Relaxed surfaces of Zr3O (P6222)

Miller indices refer to the conventional cell with roughly a = 5.0 Å, c = 9.6 Å. A slab's termination, or an adsorbate's site, needn't be the most stable one. Unless it was free, the lattice is the bulk crystal's, which may come from another functional.

A (11-20) slab (15 O and 45 Zr atoms), relaxed in PBEsol:
60
Lattice="8.6857 0 0 0 9.6041 0 0 0 27.5367" pbc="T T F"
O 2.486 3.187 7.837
Zr 1.502 4.814 8.627
Zr 7.148 4.775 8.565
Zr 1.477 1.627 8.738
Zr 1.473 8.026 8.746
O 8.663 9.577 8.653
Zr 7.161 1.52 8.757
Zr 4.305 3.193 8.83
Zr 7.202 7.877 8.839
Zr 4.294 6.406 8.994
Zr 4.337 9.553 9.046
O 6.555 3.21 9.977
O 2.073 6.399 10.033
Zr 8.634 3.21 11.058
Zr 0.011 6.396 11.147
Zr 5.795 4.846 11.203
Zr 8.676 9.603 11.217
O 4.335 0.006 11.336
Zr 2.857 1.591 11.281
Zr 5.787 1.656 11.303
Zr 2.888 4.782 11.256
Zr 2.854 7.98 11.319
Zr 5.839 8.046 11.314
O 6.517 6.4 12.515
O 2.25 3.203 12.573
Zr 7.241 1.613 13.725
Zr 1.44 8.003 13.749
Zr 4.344 0 13.768
O 8.676 0 13.768
Zr 1.44 1.601 13.788
Zr 4.324 3.214 13.755
Zr 1.403 4.802 13.768
Zr 7.256 4.802 13.768
Zr 4.324 6.39 13.781
Zr 7.241 7.991 13.812
O 6.517 3.205 15.021
O 2.25 6.401 14.964
Zr 2.854 1.624 16.218
Zr 5.839 1.558 16.222
Zr 5.787 7.948 16.234
O 4.335 9.598 16.2
Zr 8.676 0.001 16.32
Zr 2.888 4.822 16.281
Zr 5.795 4.758 16.334
Zr 2.857 8.013 16.255
Zr 0.011 3.209 16.39
Zr 8.634 6.394 16.479
O 2.073 3.205 17.503
O 6.555 6.394 17.559
Zr 4.337 0.051 18.491
Zr 4.294 3.198 18.543
Zr 7.202 1.727 18.697
Zr 4.305 6.411 18.707
Zr 1.473 1.578 18.79
Zr 1.477 7.977 18.799
Zr 7.161 8.085 18.78
O 8.663 0.027 18.884
Zr 1.502 4.79 18.91
Zr 7.148 4.83 18.972
O 2.486 6.417 19.7

A (11-20) slab (15 O and 45 Zr atoms), relaxed in PBEsol with the first 24 atoms held:
60
Lattice="8.6857 0 0 0 9.6041 0 0 0 26.305" pbc="T T F"
O 2.171 3.201 11.283
O 6.514 6.403 11.283
O 0 0 12.537
Zr 4.343 0 12.537
Zr 7.225 1.601 12.515
Zr 4.343 3.201 12.537
Zr 1.422 4.802 12.537
Zr 7.263 4.802 12.537
Zr 4.343 6.403 12.537
Zr 1.46 8.003 12.515
Zr 1.46 1.601 12.559
Zr 7.225 8.003 12.559
O 6.514 3.201 13.79
O 2.171 6.403 13.79
Zr 0 0 15.044
O 4.343 0 15.044
Zr 2.883 1.601 15.022
Zr 0 3.201 15.044
Zr 2.921 4.802 15.044
Zr 5.765 4.802 15.044
Zr 0 6.403 15.044
Zr 5.803 8.003 15.022
Zr 5.803 1.601 15.066
Zr 2.883 8.003 15.066
O 0 0 7.404
Zr 1.452 4.804 7.382
Zr 7.234 4.8 7.382
Zr 7.237 1.587 7.52
Zr 1.448 8.017 7.52
Zr 1.497 1.644 7.597
Zr 7.188 7.961 7.597
Zr 4.436 3.235 7.704
Zr 4.25 6.37 7.704
Zr 4.343 0 7.79
O 6.588 3.219 8.775
O 2.097 6.385 8.775
Zr 8.665 3.204 9.89
Zr 0.021 6.4 9.89
Zr 0 0 10
Zr 2.881 4.737 9.963
Zr 5.805 4.867 9.963
O 4.343 0 10.09
Zr 2.85 1.562 10.061
Zr 5.81 1.649 10.074
Zr 2.876 7.955 10.074
Zr 5.836 8.042 10.061
O 2.104 3.19 16.267
O 6.581 6.414 16.267
Zr 4.343 0 17.311
Zr 1.521 1.529 17.537
Zr 4.404 3.169 17.452
Zr 4.281 6.435 17.452
Zr 7.165 8.076 17.537
O 0 0 17.627
Zr 7.237 1.68 17.556
Zr 1.449 7.924 17.556
Zr 1.524 4.75 17.659
Zr 7.161 4.854 17.659
O 6.202 3.224 18.46
O 2.484 6.38 18.46

A (10-12) slab (12 O and 36 Zr atoms), relaxed in PBEsol:
48
Lattice="5.0147 0 0 0 12.9492 0 0 0 26.8103" pbc="T T F"
Zr 2.394 10.938 7.549
Zr 2.663 2.124 7.572
Zr 4.974 12.808 7.822
O 3.888 3.648 8.168
O 0.129 7.589 8.47
Zr 4.963 5.459 8.555
Zr 4.969 9.734 8.617
Zr 2.416 7.713 8.66
O 3.706 11.425 9.172
Zr 0.045 2.389 9.581
Zr 2.51 4.589 9.602
Zr 2.525 0.255 9.698
Zr 4.985 7.847 10.702
Zr 2.488 10.015 10.691
Zr 5.007 12.143 10.794
O 1.286 0.87 11.343
Zr 2.523 2.592 11.827
Zr 0.005 4.74 11.75
O 2.49 4.755 11.771
Zr 2.528 6.921 11.782
O 1.226 8.562 12.33
Zr 4.992 1.631 12.879
Zr 4.998 10.253 12.863
Zr 2.495 12.418 12.894
Zr 2.484 4.954 13.932
Zr 5.002 7.116 13.917
Zr 2.491 9.281 13.947
O 3.733 10.972 14.48
O 4.998 1.83 15.04
Zr 0.016 3.993 14.983
Zr 0.021 12.612 15.028
Zr 2.512 1.845 15.06
O 3.793 5.715 15.468
Zr 2.499 7.391 16.017
Zr 4.995 9.519 16.119
Zr 2.478 11.687 16.109
Zr 0.018 6.329 17.113
Zr 0.003 1.995 17.208
Zr 2.552 4.196 17.23
O 1.199 8.109 17.638
Zr 2.462 9.8 18.193
Zr 4.924 11.82 18.15
Zr 2.456 1.125 18.256
O 2.636 11.945 18.34
O 1.381 2.937 18.642
Zr 2.467 6.725 18.989
Zr 0.155 4.461 19.239
Zr 4.901 8.596 19.262

A (10-13) slab (12 O and 36 Zr atoms), relaxed in PBEsol:
48
Lattice="5.0147 0 0 2.5073 16.1859 0 0 0 25.3076" pbc="T T F"
O 4.219 16.08 7.785
Zr 4.857 7.437 8.441
Zr 2.558 12.447 8.449
Zr 2.492 1.69 8.53
O 2.578 3.867 8.628
Zr 4.899 3.876 8.838
Zr 5.022 14.572 8.909
Zr 2.427 9.224 9.046
Zr 0.121 0.397 9.127
Zr 2.411 5.942 9.098
Zr 4.994 11.192 9.248
O 1.176 7.44 10.101
O 6.325 12.734 10.133
Zr 2.393 3.739 10.887
Zr 2.517 14.334 11.026
Zr 5.062 9.062 11.103
Zr 2.505 0.291 11.344
O 5.02 0.29 11.313
Zr 4.972 5.741 11.265
Zr 2.49 11.061 11.421
Zr 4.94 2.451 11.558
Zr 2.529 7.747 11.784
Zr 5 13.088 11.819
O 3.723 3.978 12.553
O 3.723 9.319 12.755
Zr 5 0.209 13.488
Zr 2.529 5.551 13.523
Zr 4.94 10.846 13.75
Zr 2.49 2.236 13.886
Zr 4.972 7.556 14.043
Zr 2.505 13.006 13.964
O 5.02 13.007 13.995
Zr 5.062 4.235 14.205
Zr 5.024 15.149 14.282
Zr 2.393 9.559 14.421
O 1.31 0.563 15.174
O 1.176 5.858 15.206
Zr 4.994 2.105 16.059
Zr 2.411 7.355 16.21
Zr 5.136 12.9 16.181
Zr 2.427 4.074 16.261
Zr 2.515 14.911 16.399
Zr 4.899 9.421 16.47
O 2.578 9.43 16.679
Zr 2.492 11.607 16.778
Zr 2.558 0.85 16.859
Zr 4.857 5.86 16.867
O 6.726 13.403 17.522

A (11-22) slab (15 O and 45 Zr atoms), relaxed in PBEsol:
60
Lattice="8.6857 0 0 0 10.8345 0 0 0 26.8539" pbc="T T F"
Zr 8.525 5.592 7.909
Zr 2.845 6.956 8.382
Zr 5.773 7.04 8.368
O 6.434 5.022 8.648
Zr 1.425 3.383 8.886
O 4.341 8.497 8.982
Zr 7.172 3.043 9.098
Zr 8.676 8.261 9.158
O 6.864 0.974 9.433
Zr 2.856 9.849 9.688
Zr 5.867 9.968 9.673
Zr 4.344 4.62 9.751
Zr 0.038 0.546 10.47
Zr 7.148 5.932 10.594
Zr 1.487 5.967 10.557
O 2.163 3.934 10.811
Zr 2.894 1.943 11.123
Zr 5.797 1.924 11.177
Zr 4.339 7.365 11.225
O 8.66 7.35 11.287
O 2.226 10.763 11.549
Zr 0.005 3.305 11.914
Zr 7.224 8.831 11.947
Zr 1.453 8.791 11.979
Zr 4.33 10.21 12.602
Zr 2.885 4.729 12.713
Zr 5.775 4.759 12.695
O 6.526 2.751 13.039
Zr 1.495 0.775 13.427
Zr 7.299 0.775 13.427
O 4.324 6.192 13.427
Zr 8.674 6.192 13.427
O 6.526 9.634 13.815
Zr 2.885 7.655 14.141
Zr 5.775 7.626 14.159
Zr 4.33 2.175 14.252
Zr 1.453 3.594 14.874
Zr 7.224 3.554 14.907
Zr 0.005 9.08 14.94
O 2.226 1.622 15.305
Zr 4.339 5.02 15.629
O 8.66 5.035 15.567
Zr 2.894 10.442 15.731
Zr 5.797 10.461 15.677
O 2.163 8.451 16.043
Zr 1.487 6.418 16.297
Zr 7.148 6.453 16.26
Zr 0.038 1.004 16.384
Zr 4.344 7.764 17.103
Zr 5.867 2.417 17.181
Zr 2.856 2.536 17.166
O 6.864 0.576 17.421
Zr 8.676 4.124 17.696
Zr 7.172 9.342 17.756
O 4.341 3.888 17.872
Zr 1.425 9.002 17.968
O 6.434 7.363 18.206
Zr 5.773 5.345 18.486
Zr 2.845 5.429 18.472
Zr 8.525 6.793 18.945

A (20-23) slab (18 O and 54 Zr atoms), relaxed in PBEsol:
72
Lattice="5.0147 0 0 2.5073 23.2099 0 0 0 24.6052" pbc="T T F"
Zr 5.066 2.719 7.593
Zr 2.648 10.12 7.59
Zr 4.867 17.835 7.639
O 5.139 15.668 7.693
O 3.874 11.714 7.918
Zr 4.963 13.538 8.011
Zr 2.402 15.697 8.005
O 3.631 19.429 8.009
Zr 2.618 0.29 8.072
Zr 2.518 5.595 8.113
Zr 4.876 7.85 8.076
Zr 2.564 21.228 8.113
Zr 2.518 12.887 9.203
Zr 4.958 20.541 9.374
Zr 5.095 5.051 9.5
Zr 5.044 10.63 9.496
Zr 2.413 18.344 9.54
Zr 2.557 2.893 9.623
O 3.663 6.678 9.629
O 6.355 22.221 9.591
O 5.158 2.864 9.669
Zr 0.178 0.711 9.804
Zr 2.316 8.344 9.826
Zr 4.963 16.134 9.912
Zr 2.624 0.004 11.136
Zr 4.856 7.729 11.188
Zr 2.509 15.41 11.151
O 2.557 13.245 11.338
Zr 5.042 13.24 11.344
Zr 2.486 5.486 11.407
O 1.224 9.394 11.371
Zr 2.49 20.982 11.379
Zr 2.579 11.075 11.55
O 6.179 17.068 11.466
Zr 4.913 18.813 11.668
Zr 5.061 3.221 11.766
Zr 5.061 10.45 12.839
Zr 2.406 18.067 12.937
Zr 2.579 2.595 13.055
O 3.672 19.812 13.139
O 1.224 4.276 13.234
Zr 2.486 8.185 13.198
Zr 4.997 15.899 13.226
O 2.557 0.425 13.267
Zr 5.042 0.43 13.261
Zr 4.856 5.941 13.417
Zr 2.624 13.667 13.469
Zr 5.016 21.47 13.454
Zr 2.455 20.746 14.693
Zr 2.316 5.326 14.779
Zr 5.193 12.959 14.801
O 5.158 10.806 14.936
O 3.663 6.992 14.976
Zr 2.557 10.777 14.983
O 3.847 14.659 15.014
Zr 5.044 3.041 15.109
Zr 5.095 8.619 15.105
Zr 4.92 18.536 15.065
Zr 2.451 16.339 15.231
Zr 2.518 0.783 15.403
Zr 4.876 5.821 16.529
Zr 2.518 8.075 16.492
Zr 2.618 13.381 16.533
Zr 5.071 15.652 16.492
Zr 4.963 0.133 16.594
O 6.138 17.451 16.596
Zr 4.909 21.183 16.601
O 3.874 1.956 16.687
O 2.632 21.213 16.912
Zr 2.648 3.55 17.015
Zr 5.066 10.952 17.012
Zr 2.359 19.045 16.966

A (11-21) slab (15 O and 45 Zr atoms), relaxed in PBEsol with the first 24 atoms held:
60
Lattice="8.6857 0 0 4.3428 9.926 0 0 0 26.7471" pbc="T T F"
Zr 4.343 1.197 11.16
Zr 1.422 2.746 11.565
Zr 7.263 2.746 11.565
Zr 4.343 4.295 11.969
O 6.514 0.881 12.373
Zr 7.225 5.838 12.395
Zr 10.146 5.849 12.352
Zr 4.343 7.393 12.778
O 8.686 7.393 12.778
O 2.171 3.978 13.182
Zr 7.225 8.947 13.161
Zr 10.146 8.936 13.203
Zr 8.686 0.564 13.586
Zr 2.921 2.113 13.991
Zr 5.765 2.113 13.991
Zr 8.686 3.662 14.395
O 2.171 0.247 14.799
Zr 2.883 5.205 14.821
Zr 5.803 5.216 14.778
O 4.343 6.759 15.204
Zr 8.686 6.759 15.204
O 6.514 3.345 15.608
Zr 5.803 8.302 15.629
Zr 11.568 8.314 15.587
Zr 10.085 7.044 7.647
Zr 7.201 7.016 7.677
O 6.819 2.012 7.863
O 8.661 8.604 7.996
Zr 4.395 8.605 8.243
Zr 2.828 0.186 8.372
Zr 5.829 0.278 8.36
O 10.549 5.175 8.462
Zr 8.638 1.732 8.824
Zr 5.877 3.432 9.011
Zr 2.802 3.401 9.054
Zr 8.654 5.003 9.565
O 2.237 1.507 9.974
Zr 2.84 6.475 9.965
Zr 5.846 6.521 10.038
Zr 8.703 8.023 10.372
O 4.338 8.009 10.451
O 6.465 4.581 10.774
Zr 11.564 9.566 10.787
Zr 5.795 9.607 10.866
Zr 8.702 9.814 16.099
Zr 1.448 1.441 16.396
Zr 7.229 1.484 16.41
Zr 4.273 2.946 16.922
Zr 10.163 4.524 17.249
O 10.788 9.541 17.196
Zr 7.266 4.499 17.319
Zr 4.325 6.231 17.449
O 8.697 6.112 17.596
Zr 7.155 7.622 17.964
Zr 10.109 7.671 18.043
O 2.199 2.679 18.081
Zr 4.223 9.285 18.283
Zr 2.9 0.691 18.71
Zr 5.769 0.869 18.815
Zr 8.785 2.229 18.904

A (21-30) slab (21 O and 63 Zr atoms), relaxed in PBEsol with the first 29 atoms held:
84
Lattice="9.6041 0 0 0 13.2676 0 0 0 25.9669" pbc="T T F"
Zr 1.601 6.642 11.306
Zr 4.802 6.609 11.335
Zr 8.003 6.65 11.349
O 0 5.212 11.604
O 6.403 11.846 11.604
Zr 1.601 3.782 11.901
Zr 4.802 3.816 11.872
Zr 8.003 3.774 11.858
Zr 0 0.948 12.424
Zr 3.201 0.948 12.424
Zr 6.403 0.948 12.424
O 3.201 7.581 12.424
Zr 1.601 11.381 12.947
Zr 4.802 11.347 12.976
Zr 8.003 11.389 12.991
O 6.403 3.317 13.245
O 0 9.951 13.245
Zr 1.601 8.521 13.543
Zr 8.003 8.513 13.499
Zr 4.802 8.554 13.514
Zr 0 5.686 14.066
Zr 3.201 5.686 14.066
Zr 6.403 5.686 14.066
O 3.201 12.32 14.066
Zr 4.802 2.818 14.618
Zr 1.601 2.851 14.589
Zr 8.003 2.86 14.632
O 0 1.422 14.886
O 6.403 8.055 14.886
Zr 6.401 0.186 7.723
Zr 3.219 13.079 7.742
O 3.19 6.369 7.884
Zr 4.779 10.403 7.92
Zr 9.599 13.16 7.865
Zr 1.526 10.485 8.08
Zr 7.889 10.505 8.094
O 9.559 9.012 8.231
O 6.396 2.44 8.426
Zr 4.838 7.44 8.476
Zr 1.639 7.546 8.571
Zr 8.026 7.534 8.583
Zr 6.425 4.586 9.149
Zr 3.199 4.801 9.24
O 3.222 11.301 9.18
Zr 9.574 4.814 9.358
Zr 4.742 1.918 9.598
Zr 1.584 1.955 9.621
Zr 8.022 1.944 9.666
O 0.035 0.486 10.05
O 6.41 7.178 9.965
Zr 4.911 12.302 10.162
Zr 8.064 12.274 10.299
Zr 1.7 12.362 10.334
Zr 3.21 9.446 10.627
Zr 6.404 9.421 10.668
Zr 9.602 9.461 10.741
O 3.192 2.83 10.8
Zr 1.585 13.235 15.141
Zr 7.965 13.265 15.118
Zr 4.782 0.01 15.178
O 3.201 3.855 15.655
Zr 9.595 10.419 15.74
Zr 3.162 10.462 15.717
Zr 6.385 10.501 15.848
Zr 1.691 7.534 16.22
Zr 8.108 7.65 16.198
Zr 4.885 7.636 16.348
O 0.017 6.105 16.405
O 6.391 12.792 16.535
Zr 1.552 4.662 16.79
Zr 7.945 4.724 16.8
Zr 4.786 4.683 16.906
Zr 0.05 1.824 17.121
Zr 3.203 1.869 17.15
Zr 6.436 1.949 17.259
O 3.227 8.676 17.265
Zr 1.782 12.298 17.807
O 6.4 3.91 17.906
Zr 8.045 12.362 17.878
Zr 4.887 12.643 18.128
O 9.597 10.919 18.17
Zr 1.561 9.512 18.295
Zr 7.863 9.526 18.284
Zr 4.697 9.865 18.323
